Relaxed structures: Fm-3m KI(100) on I4/mmm Ca2ZnN2(001)

1 cell of KI(100) on 2 of Ca2ZnN2(001), with [01-1] along [1-10]; the film is strained by +1.6% and +1.6% in the plane and −0.1% along its normal. The learned potential PET-MAD placed the film on the substrate, for up to three pairs of terminations. DFT then relaxed up to 6 Å on each side of the interface, with the rest of the substrate held and the rest of the film rigid, and the same atoms of each slab alone.

The interface (16 Ca, 6 I, 6 K, 16 N and 8 Zn atoms), relaxed in r2SCAN+rVV10:
52
Lattice="3.5633 3.5633 0 -3.5633 3.5633 0 0 0 57.6" pbc="T T F"
Ca 0.001 0.002 7.083
Ca 0.001 3.565 7.083
N -1.784 1.784 7.324
N 1.78 1.784 7.324
Zn -1.78 1.784 9.151
Zn 1.783 1.784 9.151
N -1.779 1.78 10.971
N -1.779 5.343 10.971
Ca -3.563 3.562 11.173
Ca 0 3.562 11.173
Ca -1.782 1.782 13.34
Ca 1.782 1.782 13.34
N 0 0 13.553
N 0 3.563 13.553
Zn 0 0 15.379
Zn 0 3.563 15.379
N 0 0 17.205
N 0 3.563 17.205
Ca -1.782 1.782 17.418
Ca 1.782 1.782 17.418
Ca 0 0 19.605
Ca 0 3.563 19.605
N -1.782 1.782 19.818
N 1.782 1.782 19.818
Zn -1.782 1.782 21.644
Zn 1.782 1.782 21.644
N -1.782 1.782 23.47
N 1.782 1.782 23.47
Ca 0 0 23.683
Ca 0 3.563 23.683
Ca -1.78 1.781 25.866
Ca -1.78 5.344 25.866
N 0.002 3.562 25.973
N -3.561 3.562 26.206
Zn 0.005 3.56 27.783
Zn -3.557 3.563 28.035
N 0.009 3.56 29.577
N -3.555 3.562 29.908
Ca -1.775 1.779 29.951
Ca -1.769 5.34 29.951
K 0 0.028 32.951
I -0.003 3.6 33.043
I -0.006 0.051 36.489
K -0.006 3.614 36.514
K -0.004 0.057 39.995
I -0.004 3.621 39.995
I -0.004 0.057 43.498
K -0.004 3.621 43.498
K 0.007 0.066 47.007
I -0.009 3.62 46.991
I -0.004 0.057 50.509
K -0.002 3.622 50.47

The strained slab of Fm-3m KI(100) alone (6 I and 6 K atoms), relaxed in r2SCAN+rVV10:
12
Lattice="3.5633 3.5633 0 -3.5633 3.5633 0 0 0 30.72" pbc="T T F"
I -0.001 3.632 6.599
K 0.001 0.066 6.662
I -0.002 0.064 10.124
K 0 3.625 10.101
K -0.002 0.06 13.607
I -0.002 3.624 13.607
I -0.002 0.06 17.111
K -0.002 3.624 17.111
K 0.009 0.069 20.619
I -0.007 3.623 20.603
I -0.001 0.06 24.121
K 0 3.625 24.082
